Relaxed crystal structures

Cu5Te2F (P4/mmm), relaxed in r2SCAN+rVV10:
{"group": "P4/mmm", "cell": {"a": 5.662, "c": 3.827}, "sites": [["Cu", "1a", 0, 0, 0], ["Cu", "4k", 0.2237, 0.2237, 0.5], ["Te", "2f", 0, 0.5, 0], ["F", "1d", 0.5, 0.5, 0.5]]}

Cu5Te2F (P-3m1), relaxed in r2SCAN+rVV10:
{"group": "P-3m1", "cell": {"a": 4.358, "c": 8.668}, "sites": [["Cu", "1a", 0, 0, 0], ["Cu", "2d", "1/3", "2/3", 0.9338], ["Cu", "2c", 0, 0, 0.2764], ["Te", "2d", "1/3", "2/3", 0.2311], ["F", "1b", 0, 0, 0.5]]}

Cu5Te2 (R-3m), no spin, relaxed in r2SCAN+rVV10:
{"group": "R-3m", "cell": {"a": 4.112, "c": 24.746}, "sites": [["Cu", "3a", 0, 0, 0], ["Cu", "6c", 0, 0, 0.298], ["Cu", "6c", 0, 0, 0.3971], ["Te", "6c", 0, 0, 0.107]]}

Cu5Te2F (P-1), relaxed in r2SCAN+rVV10:
{"group": "P-1", "cell": {"a": 7.038, "b": 7.402, "c": 31.492, "alpha": 86.07, "beta": 96.37, "gamma": 121.23}, "sites": [["Cu", "2i", 0.3338, 0.0052, 0.0124], ["Cu", "2i", 0.6982, 0.6703, 0.0023], ["Cu", "2i", -0.0319, 0.3398, 0.0214], ["Cu", "2i", -0.0082, 0.0116, 0.038], ["Cu", "2i", 0.3576, 0.6756, 0.0292], ["Cu", "2i", 0.6329, 0.3535, 0.0462], ["Cu", "2i", 0.6554, 0.0248, 0.0644], ["Cu", "2i", 0.0194, 0.6877, 0.055], ["Cu", "2i", 0.293, 0.3598, 0.0749], ["Cu", "2i", 0.3281, 0.0439, 0.0898], ["Cu", "2i", 0.6776, 0.6896, 0.0802], ["Cu", "2i", -0.0359, 0.359, 0.0987], ["Te", "2i", -0.0126, 0.027, 0.1217], ["Te", "2i", 0.338, 0.7081, 0.1139], ["Te", "2i", 0.6577, 0.3789, 0.1288], ["Te", "2i", 0.6601, 0.0194, 0.2191], ["Te", "2i", 0.022, 0.7012, 0.2301], ["Te", "2i", 0.3194, 0.3399, 0.2134], ["Cu", "2i", 0.3926, 0.0766, 0.2605], ["Cu", "2i", 0.6523, 0.6777, 0.2435], ["Cu", "2i", 0.0175, 0.3569, 0.2514], ["Cu", "2i", 0.0047, 0.0137, 0.2687], ["Cu", "2i", 0.3807, 0.7307, 0.2793], ["Cu", "2i", 0.7615, 0.4406, 0.289], ["Cu", "2i", 0.7375, 0.0846, 0.3036], ["Cu", "2i", 0.1213, 0.8037, 0.3172], ["Cu", "2i", 0.3658, 0.3789, 0.2945], ["Cu", "2i", 0.4837, 0.1633, 0.3409], ["Cu", "2i", 0.7229, 0.7276, 0.3231], ["Cu", "2i", 0.1077, 0.4559, 0.3299], ["Te", "2i", 0.0817, 0.0993, 0.3533], ["Te", "2i", 0.4691, 0.8167, 0.364], ["Te", "2i", 0.8373, 0.4895, 0.3747], ["Cu", "2i", 0.4518, 0.456, 0.3716], ["Te", "2i", 0.379, 0.2017, 0.4773], ["F", "2i", 0.3789, 0.4278, 0.4309], ["F", "2i", 0.7354, 0.687, 0.4853], ["F", "2i", 0.0832, 1.0646, 0.4533], ["F", "2i", 0.3993, 1.0644, 0.4257], ["F", "2i", 0.2805, -0.0555, 0.5098]]}

Cu5Te2F (P1), relaxed in r2SCAN+rVV10:
{"group": "P1", "cell": {"a": 7.13, "b": 7.173, "c": 18.532, "alpha": 82.46, "beta": 88.85, "gamma": 60.9}, "sites": [["Cu", "1a", 0, 0, 0], ["Cu", "1a", 0.0002, 0.3012, 0.0578], ["Cu", "1a", 0.0061, 0.6412, 0.0821], ["Cu", "1a", 0.0098, 0.957, 0.1342], ["Cu", "1a", 0.0128, 0.2489, 0.1926], ["Cu", "1a", 0.0136, 0.1449, 0.5721], ["Cu", "1a", 0.0163, 0.1969, 0.382], ["Cu", "1a", 0.0163, 0.6961, 0.3817], ["Cu", "1a", 0.2892, 0.4422, 0.7244], ["Cu", "1a", 0.2917, 0.7874, 0.6402], ["Cu", "1a", 0.3182, 0.3235, 0.0022], ["Cu", "1a", 0.3213, 0.27, 0.1365], ["Cu", "1a", 0.3347, 0.6479, 0.0244], ["Cu", "1a", 0.3375, 0.451, 0.589], ["Cu", "1a", 0.3414, 0.1069, 0.672], ["Cu", "1a", 0.3457, 0.5954, 0.1592], ["Cu", "1a", 0.3548, 0.9425, 0.0829], ["Cu", "1a", 0.5169, 0.1967, 0.3812], ["Cu", "1a", 0.6187, 0.752, 0.7405], ["Cu", "1a", 0.6371, 0.4454, 0.6825], ["Cu", "1a", 0.6412, 0.8018, 0.6031], ["Cu", "1a", 0.6519, 0.2936, 0.0842], ["Cu", "1a", 0.6681, 0.9816, 0.0266], ["Cu", "1a", 0.6771, 0.6463, 0.0005], ["Cu", "1a", 0.6778, 0.931, 0.1613], ["Cu", "1a", 0.691, 0.1245, 0.6195], ["Cu", "1a", 0.6952, 0.5888, 0.1348], ["Cu", "1a", 0.9414, 0.7751, 0.6941], ["Cu", "1a", 0.9875, 0.4524, 0.6331], ["Cu", "1a", 0.9899, 0.098, 0.7102], ["Te", "1a", 0.0185, 0.5836, 0.2242], ["Te", "1a", 0.2859, 0.7481, 0.7836], ["Te", "1a", 0.3303, 0.01, 0.9416], ["Te", "1a", 0.3473, 0.1451, 0.5289], ["Te", "1a", 0.3635, 0.8911, 0.2247], ["Te", "1a", 0.6376, 0.0891, 0.7658], ["Te", "1a", 0.6559, 0.3458, 0.9425], ["Te", "1a", 0.6578, 0.4946, 0.5397], ["Te", "1a", 0.6703, 0.2388, 0.2264], ["Te", "1a", 0.9695, 0.4031, 0.7771], ["Te", "1a", 0.9915, 0.6827, 0.9408], ["Te", "1a", 0.9924, 0.8055, 0.5489], ["F", "1a", 0.0876, 0.9213, 0.3627], ["F", "1a", 0.2873, 0.15, 0.3521], ["F", "1a", 0.3152, 0.4945, 0.3829], ["F", "1a", 0.7182, 0.8982, 0.3813], ["F", "1a", 0.7454, 0.243, 0.4116], ["F", "1a", 0.9454, 0.4707, 0.4038]]}

Cu5Te2F (P-1), relaxed in r2SCAN+rVV10:
{"group": "P-1", "cell": {"a": 3.877, "b": 7.85, "c": 18.307, "alpha": 82.7, "beta": 93.59, "gamma": 89.56}, "sites": [["Cu", "1a", 0, 0, 0], ["Cu", "1c", 0, 0.5, 0], ["Cu", "2i", 0.5204, 0.267, -0.0394], ["F", "2i", 0.3414, 0.1227, 0.0411], ["F", "2i", 0.3689, 0.4884, 0.0664], ["Te", "2i", -0.0963, 0.2683, 0.1784], ["Te", "2i", 0.4077, 0.7778, 0.1759], ["Cu", "2i", -0.0788, -0.0492, 0.2313], ["Cu", "2i", 0.4182, 0.4532, 0.2287], ["Cu", "2i", -0.0682, 0.636, 0.2715], ["Cu", "2i", 0.4331, 0.1396, 0.2733], ["Cu", "2i", -0.0529, 0.3262, 0.3197], ["Cu", "2i", 0.4493, 0.8281, 0.3224], ["Cu", "2i", -0.0383, 0.0126, 0.3634], ["Cu", "2i", 0.4604, 0.5097, 0.3622], ["Te", "2i", -0.0236, 0.6885, 0.4143], ["Te", "2i", 0.4766, 0.1894, 0.4168]]}

Cu5Te2F (P21/c), relaxed in r2SCAN+rVV10:
{"group": "P2_1/c", "cell": {"a": 36.356, "b": 3.913, "c": 7.577, "beta": 91.8}, "sites": [["Cu", "4e", 0.0332, 0.2494, 0.0052], ["Cu", "4e", 0.1383, 0.5012, 0.8159], ["Cu", "4e", 0.1605, 0.0019, 0.6269], ["Cu", "4e", 0.1843, 0, 0.9342], ["Cu", "4e", 0.2059, 0.501, 0.7441], ["Cu", "4e", 0.3436, 0, 0.2319], ["Cu", "4e", 0.3642, 0.5, 0.0515], ["Cu", "4e", 0.3874, 0, 0.8675], ["Cu", "4e", 0.4103, 0, 0.1839], ["Cu", "4e", 0.4309, 0, 0.504], ["Te", "4e", 0.1123, 0.0007, 0.0008], ["Te", "4e", 0.2329, 0.0007, 0.5592], ["Te", "4e", 0.3154, 0.5, 0.4101], ["Te", "4e", 0.4593, 0.5, 0.3262], ["F", "4e", 0.0284, 0.7475, 0.0046], ["F", "4e", 0.0399, 0.2496, 0.256]]}

Cu8Te6F9 (P1), no spin, relaxed in r2SCAN+rVV10:
{"group": "P1", "cell": {"a": 4.452, "b": 6.905, "c": 13.947, "alpha": 100.84, "beta": 91.93, "gamma": 98.97}, "sites": [["F", "1a", 0.93, 0.97, 0.012], ["Te", "1a", 0.2103, 0.2567, 0.0822], ["F", "1a", 0.0066, 0.1822, 0.1899], ["F", "1a", 0.3928, 0.4793, 0.1834], ["F", "1a", 0.4476, 1.064, 0.1189], ["F", "1a", -0.1529, 0.3839, 0.0744], ["Te", "1a", 0.56, 0.7914, 0.9231], ["F", "1a", 0.8274, 0.8618, 0.8281], ["F", "1a", 0.3261, 0.6367, 0.8061], ["F", "1a", 0.4363, 0.0415, 0.9005], ["F", "1a", 0.8038, 0.5789, 0.9142], ["Te", "1a", -0.0453, 0.5745, 0.3478], ["Te", "1a", 0.4642, 0.0708, 0.3452], ["Cu", "1a", -0.0669, -0.0489, 0.4159], ["Cu", "1a", 0.4257, 0.4482, 0.4158], ["Cu", "1a", -0.1104, 0.3214, 0.4728], ["Cu", "1a", 0.3922, 0.8215, 0.473], ["Cu", "1a", -0.1504, 0.6987, 0.5365], ["Cu", "1a", 0.349, 0.1981, 0.5348], ["Cu", "1a", -0.1911, 0.0694, 0.5917], ["Cu", "1a", 0.3109, 0.5715, 0.5933], ["Te", "1a", -0.2205, 0.4449, 0.661], ["Te", "1a", 0.2782, 0.9505, 0.6622]]}

Cu5Te2F (P1), relaxed in r2SCAN+rVV10:
{"group": "P1", "cell": {"a": 4.359, "b": 6.936, "c": 41.381, "alpha": 92.47, "beta": 87.9, "gamma": 98.11}, "sites": [["F", "1a", 0.927, 0.966, 0.004], ["Te", "1a", 0.1849, 0.2322, 0.0267], ["F", "1a", 0.9455, 0.1319, 0.0629], ["F", "1a", 0.3301, 0.4285, 0.0593], ["F", "1a", 0.4109, 0.0268, 0.0399], ["F", "1a", 0.8084, 0.3565, 0.0227], ["Te", "1a", 0.5875, 0.817, 0.974], ["F", "1a", 0.8903, 0.9171, 0.9428], ["F", "1a", 0.3957, 0.6993, 0.9349], ["F", "1a", 0.4674, 0.0743, 0.9664], ["F", "1a", 0.8487, 0.6111, 0.9718], ["Te", "1a", 0.8453, 0.4678, 0.1151], ["Te", "1a", 0.3561, 0.965, 0.1143], ["Cu", "1a", 0.8065, 0.8207, 0.138], ["Cu", "1a", 0.2988, 0.3172, 0.1378], ["Cu", "1a", 0.7517, 0.1708, 0.1568], ["Cu", "1a", 0.2553, 0.6707, 0.1566], ["Cu", "1a", 0.6958, 0.5265, 0.1774], ["Cu", "1a", 0.1964, 0.0256, 0.1771], ["Cu", "1a", 0.6405, 0.8808, 0.1967], ["Cu", "1a", 0.1391, 0.38, 0.1967], ["Te", "1a", 0.5886, 0.2339, 0.2202], ["Te", "1a", 0.0909, 0.7337, 0.2202], ["Te", "1a", 0.5531, 0.587, 0.2958], ["Te", "1a", 0.043, 0.0963, 0.296], ["Cu", "1a", 0.5054, 0.9391, 0.3171], ["Cu", "1a", 0.0018, 0.4447, 0.3213], ["Cu", "1a", 0.4505, 0.2853, 0.3353], ["Cu", "1a", 0.9649, 0.8012, 0.3357], ["Cu", "1a", 0.4039, 0.6445, 0.3584], ["Cu", "1a", 0.8911, 0.1797, 0.3656], ["Cu", "1a", 0.3624, 0.9925, 0.376], ["Te", "1a", 0.397, 0.3512, 0.3962], ["Te", "1a", 0.8311, 0.8295, 0.3968], ["Te", "1a", 0.319, 0.6919, 0.471], ["Te", "1a", 0.823, 0.1918, 0.4708], ["Cu", "1a", 0.2767, 0.0444, 0.4949], ["Cu", "1a", 0.7739, 0.5436, 0.4949], ["Cu", "1a", 0.2287, 0.3955, 0.5139], ["Cu", "1a", 0.7297, 0.8955, 0.5138], ["Cu", "1a", 0.1746, 0.7494, 0.5338], ["Cu", "1a", 0.6749, 0.2494, 0.5336], ["Cu", "1a", 0.1214, 0.1033, 0.5522], ["Cu", "1a", 0.6214, 0.6033, 0.5522], ["Cu", "1a", 0.0665, 0.4568, 0.5706], ["Cu", "1a", 0.5667, 0.9568, 0.5705], ["Cu", "1a", 1.006, 0.8128, 0.5893], ["Cu", "1a", 0.5061, 0.3127, 0.5892], ["Cu", "1a", 0.9455, 0.1687, 0.608], ["Cu", "1a", 0.4454, 0.6688, 0.608], ["Cu", "1a", 0.8905, 0.5223, 0.6263], ["Cu", "1a", 0.3907, 0.0223, 0.6263], ["Cu", "1a", 0.8376, 0.8761, 0.6448], ["Cu", "1a", 0.3376, 0.376, 0.6448], ["Cu", "1a", 0.783, 0.23, 0.6647], ["Cu", "1a", 0.2831, 0.73, 0.6646], ["Cu", "1a", 0.7366, 0.5816, 0.6837], ["Cu", "1a", 0.2367, 0.0815, 0.6837], ["Te", "1a", 0.6912, 0.9337, 0.7077], ["Te", "1a", 0.1913, 0.4336, 0.7076], ["Te", "1a", 0.1583, 0.7886, 0.7816], ["Te", "1a", 0.6553, 0.289, 0.7815], ["Cu", "1a", 0.1059, 0.1418, 0.8051], ["Cu", "1a", 0.6079, 0.6428, 0.8053], ["Cu", "1a", 0.0512, 0.4963, 0.8243], ["Cu", "1a", 0.5503, 0.9971, 0.8247], ["Cu", "1a", 0.9936, 0.8522, 0.8453], ["Cu", "1a", 0.4922, 0.3523, 0.8451], ["Cu", "1a", 0.9422, 0.2031, 0.8637], ["Cu", "1a", 0.4447, 0.7056, 0.864], ["Te", "1a", 0.8968, 0.5548, 0.8866], ["Te", "1a", 0.3935, 0.0595, 0.8873]]}

Cu5Te2F (I-4c2), relaxed in r2SCAN+rVV10:
{"group": "I-4c2", "cell": {"a": 8.729, "c": 7.147}, "sites": [["F", "4a", 0, 0, 0.25], ["Cu", "4c", 0, 0.5, 0.25], ["Te", "8h", 0.1722, 0.6722, 0], ["Cu", "16i", 0.2328, 0.9355, 0.1591]]}

Cu5Te2F (P1), relaxed in r2SCAN+rVV10:
{"group": "P1", "cell": {"a": 4.372, "b": 6.938, "c": 40.925, "alpha": 90.3, "beta": 91.28, "gamma": 98.27}, "sites": [["F", "1a", 0.929, 0.965, 0.0041], ["Te", "1a", 0.1995, 0.2278, 0.0271], ["F", "1a", 0.9794, 0.12, 0.0636], ["F", "1a", 0.363, 0.4176, 0.06], ["F", "1a", 0.4323, 0.0205, 0.0402], ["F", "1a", 0.8232, 0.3534, 0.0232], ["Te", "1a", 0.5727, 0.8223, 0.974], ["F", "1a", 0.8586, 0.9276, 0.9424], ["F", "1a", 0.359, 0.7123, 0.9345], ["F", "1a", 0.4501, 0.081, 0.9662], ["F", "1a", 0.8287, 0.6156, 0.9715], ["Te", "1a", 0.906, 0.4464, 0.1165], ["Te", "1a", 0.4169, 0.9437, 0.1156], ["Cu", "1a", 0.8788, 0.7958, 0.1394], ["Cu", "1a", 0.3706, 0.292, 0.1393], ["Cu", "1a", 0.8326, 0.1429, 0.1586], ["Cu", "1a", 0.3361, 0.6427, 0.1583], ["Cu", "1a", 0.7865, 0.4949, 0.1793], ["Cu", "1a", 0.2875, -0.0057, 0.1789], ["Cu", "1a", 0.7417, 0.8463, 0.1987], ["Cu", "1a", 0.2397, 0.3451, 0.1987], ["Te", "1a", 0.7008, 0.1952, 0.2225], ["Te", "1a", 0.2038, 0.6951, 0.2223], ["Te", "1a", 0.6955, 0.5428, 0.2982], ["Te", "1a", 0.1957, 0.0432, 0.2989], ["Cu", "1a", 0.6592, 0.8919, 0.3233], ["Cu", "1a", 0.1578, 0.3938, 0.3232], ["Cu", "1a", 0.6192, 0.2415, 0.3423], ["Cu", "1a", 0.1209, 0.7433, 0.3431], ["Cu", "1a", 0.5811, 0.5907, 0.361], ["Cu", "1a", 0.0748, 0.0929, 0.3622], ["Cu", "1a", 0.5427, 0.9401, 0.3819], ["Cu", "1a", 0.0363, 0.4397, 0.382], ["Cu", "1a", 0.5016, 0.2856, 0.3997], ["Cu", "1a", 1.0032, 0.7924, 0.4006], ["Cu", "1a", 0.4548, 0.6328, 0.417], ["Cu", "1a", 0.9669, 0.1436, 0.4204], ["Te", "1a", 0.4399, 0.984, 0.4469], ["Te", "1a", 0.9074, 0.5227, 0.4506], ["Cu", "1a", 0.3599, 0.3393, 0.4594], ["Te", "1a", 0.417, 0.331, 0.5234], ["Te", "1a", 0.9185, 0.8326, 0.524], ["Cu", "1a", 0.382, 0.68, 0.5481], ["Cu", "1a", 0.8816, 0.1827, 0.5482], ["Cu", "1a", 0.3414, 0.0303, 0.5671], ["Cu", "1a", 0.8426, 0.5321, 0.5671], ["Cu", "1a", 0.291, 0.3836, 0.5877], ["Cu", "1a", 0.7928, 0.8842, 0.5872], ["Cu", "1a", 0.2473, 0.7347, 0.6059], ["Cu", "1a", 0.7461, 0.2351, 0.606], ["Cu", "1a", 0.2049, 0.0845, 0.6242], ["Cu", "1a", 0.7039, 0.5843, 0.6241], ["Cu", "1a", 0.1578, 0.4359, 0.6432], ["Cu", "1a", 0.6591, 0.9359, 0.6429], ["Cu", "1a", 0.1101, 0.7877, 0.663], ["Cu", "1a", 0.61, 0.2885, 0.6632], ["Cu", "1a", 0.0711, 0.1374, 0.682], ["Cu", "1a", 0.5717, 0.6369, 0.682], ["Te", "1a", 0.0364, 0.4867, 0.7064], ["Te", "1a", 0.5354, 0.9858, 0.7061], ["Te", "1a", 0.0433, 0.828, 0.7801], ["Te", "1a", 0.5406, 0.3285, 0.7799], ["Cu", "1a", 0.0027, 0.1773, 0.8038], ["Cu", "1a", 0.5046, 0.6783, 0.804], ["Cu", "1a", 0.9572, 0.5285, 0.8232], ["Cu", "1a", 0.4565, 0.0293, 0.8235], ["Cu", "1a", 0.9098, 0.8809, 0.8444], ["Cu", "1a", 0.4085, 0.381, 0.8441], ["Cu", "1a", 0.8683, 0.2284, 0.8629], ["Cu", "1a", 0.3706, 0.7307, 0.8632], ["Te", "1a", 0.8343, 0.576, 0.886], ["Te", "1a", 0.3315, 0.0807, 0.8866]]}

Cu5Te2F (P321), relaxed in r2SCAN+rVV10:
{"group": "P321", "cell": {"a": 4.539, "c": 8.081}, "sites": [["Cu", "2c", 0, 0, 0.2576], ["Cu", "3e", 0.3259, 0, 0], ["Te", "2d", "1/3", "2/3", 0.2575], ["F", "1b", 0, 0, 0.5]]}
